Relaxed surfaces of NiWO4 (P2/c)

Miller indices refer to the conventional cell with roughly a = 4.6 Å, b = 5.7 Å, c = 4.9 Å, beta = 90.0°. A slab's termination, or an adsorbate's site, needn't be the most stable one. Unless it was free, the lattice is the bulk crystal's, which may come from another functional.

A (010) slab with H2O added as an adsorbate (2 H, 16 Ni, 65 O and 16 W atoms), relaxed in r2SCAN+U with the first 32 atoms held:
99
Lattice="-9.8361 0 0 -4.9126 -9.2214 0 0 0 24.6957" pbc="T T F"
O -5.259 -8.05 6.153
O -10.177 -8.05 6.152
O -11.951 -5.782 6.152
O -7.033 -5.782 6.152
O -10.18 -3.439 6.153
O -5.262 -3.439 6.153
O -7.036 -1.171 6.151
O -2.117 -1.171 6.151
Ni -8.607 -4.61 6.545
Ni -3.688 -4.61 6.545
Ni -8.61 0 6.544
Ni -3.691 0 6.544
W -11.064 -6.916 7.205
W -6.146 -6.915 7.205
W -6.149 -2.304 7.205
W -1.231 -2.304 7.206
O -12.606 -7.954 7.675
O -7.688 -7.954 7.675
O -9.522 -5.878 7.675
O -4.604 -5.878 7.675
O -7.691 -3.343 7.675
O -2.773 -3.343 7.675
O -9.525 -1.267 7.675
O -4.607 -1.267 7.675
O -10.16 -7.919 8.889
O -5.242 -7.919 8.89
O -11.967 -5.915 8.89
O -7.049 -5.915 8.89
O -10.163 -3.309 8.89
O -5.245 -3.309 8.89
O -7.051 -1.304 8.889
O -2.133 -1.304 8.889
W -13.521 -6.922 9.313
W -8.604 -6.919 9.315
W -8.609 -2.303 9.307
W -3.688 -2.308 9.315
Ni -11.058 -9.219 10.204
Ni -11.064 -4.602 10.204
Ni -6.141 -4.609 10.182
Ni -1.24 -0.005 10.218
O -12.765 -8.116 10.427
O -7.847 -8.109 10.433
O -9.363 -5.717 10.422
O -4.44 -5.728 10.428
O -7.849 -3.501 10.415
O -2.929 -3.507 10.423
O -9.378 -1.11 10.417
O -4.443 -1.108 10.424
O -5.378 -3.512 11.715
O -10.288 -8.12 11.782
O -5.385 -8.121 11.814
O -11.81 -5.742 11.793
O -6.898 -5.719 11.767
O -10.335 -3.505 11.789
O -6.906 -1.109 11.75
O -2.005 -1.122 11.786
Ni -8.605 -4.569 11.977
Ni -3.684 -4.616 11.998
Ni -8.617 -0.038 11.974
Ni -3.686 -0.023 12.019
W -6.112 -2.308 12.845
W -10.965 -6.875 12.894
W -6.131 -6.875 12.886
W -1.263 -2.307 12.926
O -12.593 -7.983 13.304
O -7.664 -7.944 13.33
O -4.554 -5.972 13.318
O -9.448 -5.907 13.277
O -2.806 -3.368 13.338
O -7.688 -3.312 13.28
O -9.535 -1.302 13.303
O -4.584 -1.346 13.315
O -5.217 -3.448 14.38
O -10.065 -7.983 14.496
O -11.894 -5.981 14.539
O -10.083 -3.411 14.472
O -7.013 -1.324 14.514
O -5.181 -8.015 14.623
O -6.979 -5.934 14.56
O -2.145 -1.422 14.572
W -13.387 -7.175 14.886
W -8.494 -7.015 15.016
W -8.578 -2.362 14.968
W -3.728 -2.536 15.108
Ni -10.909 -4.698 15.628
Ni -5.996 -0.099 15.591
Ni -6.097 -4.585 15.725
Ni -1.231 -0.137 15.667
O -12.523 -8.217 16.012
O -9.387 -5.859 16.038
O -2.594 -3.602 16.023
O -9.478 -1.234 16.027
O -4.423 -1.136 15.994
O -7.65 -8.124 16.107
O -4.371 -5.878 16.075
O -7.756 -3.482 16.059
H -3.898 -5.163 16.544
O -4.932 -3.503 16.824
H -5.358 -2.805 17.329

A (010) slab with H2O added as an adsorbate (2 H, 16 Ni, 65 O and 16 W atoms), relaxed in r2SCAN+U with the first 32 atoms held:
99
Lattice="-9.8361 0 0 -4.9126 -9.2214 0 0 0 24.6957" pbc="T T F"
O -5.259 -8.05 6.153
O -10.177 -8.05 6.152
O -11.951 -5.782 6.152
O -7.033 -5.782 6.152
O -10.18 -3.439 6.153
O -5.262 -3.439 6.153
O -7.036 -1.171 6.151
O -2.117 -1.171 6.151
Ni -8.607 -4.61 6.545
Ni -3.688 -4.61 6.545
Ni -8.61 0 6.544
Ni -3.691 0 6.544
W -11.064 -6.916 7.205
W -6.146 -6.915 7.205
W -6.149 -2.304 7.205
W -1.231 -2.304 7.206
O -12.606 -7.954 7.675
O -7.688 -7.954 7.675
O -9.522 -5.878 7.675
O -4.604 -5.878 7.675
O -7.691 -3.343 7.675
O -2.773 -3.343 7.675
O -9.525 -1.267 7.675
O -4.607 -1.267 7.675
O -10.16 -7.919 8.889
O -5.242 -7.919 8.89
O -11.967 -5.915 8.89
O -7.049 -5.915 8.89
O -10.163 -3.309 8.89
O -5.245 -3.309 8.89
O -7.051 -1.304 8.889
O -2.133 -1.304 8.889
W -8.605 -6.917 9.313
W -3.687 -6.916 9.312
W -8.607 -2.307 9.313
W -3.689 -2.308 9.312
Ni -11.063 -4.615 10.203
Ni -6.148 -4.607 10.203
Ni -6.15 -0.002 10.2
Ni -1.232 -0.004 10.197
O -12.764 -8.112 10.423
O -7.847 -8.115 10.423
O -9.362 -5.722 10.426
O -4.447 -5.718 10.422
O -7.848 -3.5 10.426
O -2.928 -3.504 10.421
O -9.364 -1.108 10.422
O -4.448 -1.111 10.424
O -10.306 -8.117 11.772
O -5.391 -8.111 11.763
O -11.821 -5.726 11.776
O -6.912 -5.716 11.771
O -10.299 -3.504 11.765
O -5.391 -3.492 11.775
O -6.904 -1.102 11.783
O -1.982 -1.112 11.772
Ni -8.606 -4.609 12.001
Ni -3.687 -4.61 11.988
Ni -8.61 0 11.992
Ni -3.688 -0.008 11.994
W -11.075 -6.933 12.887
W -6.15 -6.919 12.874
W -11.054 -2.309 12.881
W -6.14 -2.296 12.894
O -12.634 -7.917 13.306
O -7.709 -7.922 13.301
O -9.516 -5.917 13.314
O -4.604 -5.906 13.293
O -7.696 -3.298 13.314
O -2.77 -3.321 13.293
O -9.501 -1.297 13.303
O -4.577 -1.308 13.314
O -10.154 -7.968 14.514
O -5.254 -7.942 14.51
O -11.986 -5.886 14.528
O -7.085 -5.878 14.519
O -10.133 -3.338 14.511
O -5.228 -3.35 14.519
O -2.138 -1.279 14.516
O -7.048 -1.249 14.554
W -8.618 -6.927 14.967
W -3.713 -6.897 14.989
W -8.588 -2.284 14.992
W -3.671 -2.332 14.986
Ni -11.052 -4.608 15.626
Ni -6.168 -4.602 15.645
Ni -1.228 -0.006 15.637
Ni -11.057 -9.196 15.786
O -7.74 -8.071 16.039
O -4.605 -5.764 16.04
O -2.778 -3.468 16.033
O -9.5 -1.164 16.042
O -12.715 -8.034 16.058
O -9.511 -5.821 16.069
O -7.731 -3.439 16.051
O -4.524 -1.226 16.075
H -9.357 -8.587 17.44
H -10.301 -7.372 17.412
O -10.295 -8.338 17.482

A (010) slab with NH3 added as an adsorbate (3 H, 1 N, 16 Ni, 64 O and 16 W atoms, net moment 2 μB), relaxed in r2SCAN+U with the first 32 atoms held:
100
Lattice="-9.8361 0 0 -4.9126 -9.2214 0 0 0 24.6957" pbc="T T F"
O -5.259 -8.05 6.153
O -10.177 -8.05 6.152
O -11.951 -5.782 6.152
O -7.033 -5.782 6.152
O -10.18 -3.439 6.153
O -5.262 -3.439 6.153
O -7.036 -1.171 6.151
O -2.117 -1.171 6.151
Ni -8.607 -4.61 6.545
Ni -3.688 -4.61 6.545
Ni -8.61 0 6.544
Ni -3.691 0 6.544
W -11.064 -6.916 7.205
W -6.146 -6.915 7.205
W -6.149 -2.304 7.205
W -1.231 -2.304 7.206
O -12.606 -7.954 7.675
O -7.688 -7.954 7.675
O -9.522 -5.878 7.675
O -4.604 -5.878 7.675
O -7.691 -3.343 7.675
O -2.773 -3.343 7.675
O -9.525 -1.267 7.675
O -4.607 -1.267 7.675
O -10.16 -7.919 8.889
O -5.242 -7.919 8.89
O -11.967 -5.915 8.89
O -7.049 -5.915 8.89
O -10.163 -3.309 8.89
O -5.245 -3.309 8.89
O -7.051 -1.304 8.889
O -2.133 -1.304 8.889
W -8.605 -6.916 9.313
W -3.687 -6.917 9.313
W -8.606 -2.309 9.313
W -3.69 -2.307 9.313
Ni -11.066 -4.607 10.2
Ni -6.146 -4.616 10.207
Ni -6.151 -0.003 10.199
Ni -1.232 -0.002 10.198
O -12.764 -8.116 10.421
O -7.846 -8.113 10.422
O -9.363 -5.718 10.424
O -4.443 -5.719 10.424
O -7.847 -3.504 10.424
O -2.931 -3.499 10.427
O -9.365 -1.113 10.424
O -4.448 -1.109 10.423
O -10.311 -8.11 11.762
O -5.384 -8.117 11.764
O -11.827 -5.712 11.764
O -6.898 -5.725 11.785
O -10.309 -3.492 11.772
O -5.385 -3.498 11.771
O -6.902 -1.113 11.779
O -1.988 -1.101 11.782
Ni -8.607 -9.22 11.992
Ni -8.602 -4.615 11.993
Ni -3.689 -4.606 12
Ni -8.606 -0.009 11.99
W -11.075 -6.916 12.872
W -6.143 -6.938 12.891
W -6.138 -2.309 12.89
W -1.223 -2.297 12.889
O -12.628 -7.924 13.289
O -7.714 -7.919 13.296
O -9.515 -5.917 13.3
O -4.594 -5.898 13.303
O -7.693 -3.322 13.305
O -2.78 -3.288 13.321
O -9.499 -1.31 13.313
O -4.586 -1.296 13.313
O -10.174 -7.959 14.499
O -5.223 -7.956 14.496
O -11.997 -5.888 14.505
O -7.068 -5.902 14.541
O -10.149 -3.366 14.506
O -5.218 -3.333 14.523
O -7.071 -1.28 14.528
O -2.127 -1.24 14.563
W -8.628 -6.925 14.974
W -3.715 -6.939 14.964
W -8.608 -2.332 14.983
W -3.67 -2.282 15.002
Ni -11.084 -4.622 15.629
Ni -6.142 -4.611 15.622
Ni -6.156 -0.004 15.635
Ni -1.291 -0.06 15.873
O -12.655 -8.072 16.031
O -7.8 -8.098 16.026
O -9.515 -5.797 16.04
O -7.716 -3.463 16.042
O -4.597 -5.816 16.061
O -2.807 -3.439 16.055
O -9.517 -1.242 16.058
O -4.586 -1.168 16.057
H -5.411 -7.369 17.309
N -5.531 -8.365 17.481
H -14.458 -8.748 17.719
H -6.166 -8.479 18.264

A (010) slab with NH3 added as an adsorbate (3 H, 1 N, 16 Ni, 64 O and 16 W atoms), relaxed in r2SCAN+U with the first 32 atoms held:
100
Lattice="-9.8361 0 0 -4.9126 -9.2214 0 0 0 24.6957" pbc="T T F"
O -5.259 -8.05 6.153
O -10.177 -8.05 6.152
O -11.951 -5.782 6.152
O -7.033 -5.782 6.152
O -10.18 -3.439 6.153
O -5.262 -3.439 6.153
O -7.036 -1.171 6.151
O -2.117 -1.171 6.151
Ni -8.607 -4.61 6.545
Ni -3.688 -4.61 6.545
Ni -8.61 0 6.544
Ni -3.691 0 6.544
W -11.064 -6.916 7.205
W -6.146 -6.915 7.205
W -6.149 -2.304 7.205
W -1.231 -2.304 7.206
O -12.606 -7.954 7.675
O -7.688 -7.954 7.675
O -9.522 -5.878 7.675
O -4.604 -5.878 7.675
O -7.691 -3.343 7.675
O -2.773 -3.343 7.675
O -9.525 -1.267 7.675
O -4.607 -1.267 7.675
O -10.16 -7.919 8.889
O -5.242 -7.919 8.89
O -11.967 -5.915 8.89
O -7.049 -5.915 8.89
O -10.163 -3.309 8.89
O -5.245 -3.309 8.89
O -7.051 -1.304 8.889
O -2.133 -1.304 8.889
W -8.605 -6.916 9.312
W -3.687 -6.917 9.313
W -8.607 -2.308 9.312
W -3.69 -2.307 9.313
Ni -11.067 -4.607 10.201
Ni -6.145 -4.616 10.203
Ni -6.151 -0.003 10.197
Ni -1.231 -0.002 10.201
O -12.766 -8.116 10.423
O -7.845 -8.112 10.424
O -9.365 -5.718 10.421
O -4.444 -5.722 10.426
O -7.846 -3.504 10.421
O -2.93 -3.5 10.426
O -9.365 -1.112 10.425
O -4.446 -1.108 10.422
O -10.31 -8.11 11.761
O -5.388 -8.119 11.778
O -11.832 -5.714 11.765
O -6.903 -5.728 11.779
O -10.308 -3.49 11.773
O -5.379 -3.504 11.764
O -6.899 -1.113 11.773
O -1.985 -1.1 11.786
Ni -8.604 -9.219 11.993
Ni -8.605 -4.611 11.986
Ni -3.688 -4.609 12.002
Ni -8.606 -0.009 11.995
W -11.072 -6.917 12.869
W -6.157 -6.933 12.891
W -11.054 -2.295 12.894
W -6.133 -2.31 12.881
O -12.629 -7.922 13.298
O -7.718 -7.917 13.312
O -9.524 -5.905 13.289
O -4.6 -5.918 13.314
O -7.683 -3.326 13.29
O -2.774 -3.296 13.316
O -9.492 -1.309 13.318
O -4.58 -1.295 13.304
O -5.236 -7.966 14.529
O -10.178 -7.941 14.503
O -12.002 -5.878 14.51
O -7.067 -5.893 14.537
O -10.143 -3.353 14.515
O -5.209 -3.335 14.509
O -7.054 -1.283 14.517
O -2.124 -1.244 14.559
W -8.64 -6.894 14.986
W -3.697 -6.931 14.972
W -8.584 -2.341 14.987
W -3.665 -2.278 14.99
Ni -11.093 -4.601 15.634
Ni -6.122 -4.612 15.618
Ni -6.147 -0.004 15.63
Ni -6.135 -9.191 15.81
O -12.646 -8.066 16.039
O -9.534 -5.76 16.037
O -7.688 -3.479 16.032
O -4.581 -1.164 16.045
O -7.842 -8.04 16.069
O -4.577 -5.81 16.066
O -2.812 -3.432 16.055
O -9.433 -1.249 16.087
H -5.407 -7.336 17.448
N -5.503 -8.343 17.551
H -14.423 -8.719 17.771
H -6.135 -8.522 18.323

A (010) slab (16 Ni, 64 O and 16 W atoms), relaxed in r2SCAN+U with the first 32 atoms held:
96
Lattice="-9.8361 0 0 -4.9126 -9.2214 0 0 0 24.6957" pbc="T T F"
O -5.259 -8.05 6.153
O -10.177 -8.05 6.152
O -11.951 -5.782 6.152
O -7.033 -5.782 6.152
O -10.18 -3.439 6.153
O -5.262 -3.439 6.153
O -7.036 -1.171 6.151
O -2.117 -1.171 6.151
Ni -8.607 -4.61 6.545
Ni -3.688 -4.61 6.545
Ni -8.61 0 6.544
Ni -3.691 0 6.544
W -11.064 -6.916 7.205
W -6.146 -6.915 7.205
W -6.149 -2.304 7.205
W -1.231 -2.304 7.206
O -12.606 -7.954 7.675
O -7.688 -7.954 7.675
O -9.522 -5.878 7.675
O -4.604 -5.878 7.675
O -7.691 -3.343 7.675
O -2.773 -3.343 7.675
O -9.525 -1.267 7.675
O -4.607 -1.267 7.675
O -10.16 -7.919 8.889
O -5.242 -7.919 8.89
O -11.967 -5.915 8.89
O -7.049 -5.915 8.89
O -10.163 -3.309 8.89
O -5.245 -3.309 8.89
O -7.051 -1.304 8.889
O -2.133 -1.304 8.889
W -8.605 -6.917 9.313
W -3.687 -6.917 9.313
W -8.607 -2.307 9.313
W -3.69 -2.307 9.313
Ni -11.065 -4.612 10.201
Ni -6.147 -4.612 10.201
Ni -6.15 -0.001 10.2
Ni -1.232 -0.001 10.2
O -12.764 -8.113 10.424
O -7.846 -8.113 10.424
O -9.363 -5.72 10.424
O -4.445 -5.72 10.424
O -7.849 -3.503 10.424
O -2.931 -3.503 10.424
O -9.366 -1.11 10.423
O -4.448 -1.11 10.423
O -10.305 -8.113 11.771
O -5.387 -8.113 11.771
O -11.822 -5.72 11.772
O -6.904 -5.72 11.772
O -10.308 -3.502 11.771
O -5.39 -3.503 11.771
O -6.907 -1.11 11.771
O -1.989 -1.109 11.772
Ni -8.606 -4.612 11.995
Ni -3.688 -4.612 11.995
Ni -8.608 -0.001 11.995
Ni -3.691 -0.001 11.995
W -11.064 -6.917 12.882
W -6.146 -6.918 12.882
W -6.148 -2.306 12.882
W -1.23 -2.306 12.882
O -12.619 -7.919 13.305
O -7.701 -7.919 13.305
O -9.508 -5.915 13.305
O -4.59 -5.915 13.305
O -7.704 -3.308 13.305
O -2.786 -3.307 13.306
O -9.511 -1.304 13.305
O -4.593 -1.304 13.306
O -10.148 -7.954 14.52
O -5.229 -7.954 14.521
O -11.982 -5.877 14.52
O -7.063 -5.877 14.52
O -10.15 -3.344 14.52
O -5.231 -3.344 14.52
O -7.066 -1.267 14.52
O -2.147 -1.267 14.521
W -8.605 -6.915 14.991
W -3.687 -6.915 14.991
W -8.608 -2.305 14.991
W -3.69 -2.305 14.991
Ni -11.066 -4.61 15.651
Ni -6.148 -4.61 15.651
Ni -6.15 0 15.651
Ni -1.233 0.001 15.651
O -7.718 -8.05 16.043
O -12.636 -8.05 16.043
O -9.492 -5.781 16.044
O -4.574 -5.781 16.044
O -7.721 -3.44 16.043
O -2.803 -3.44 16.043
O -9.495 -1.17 16.044
O -4.576 -1.17 16.044
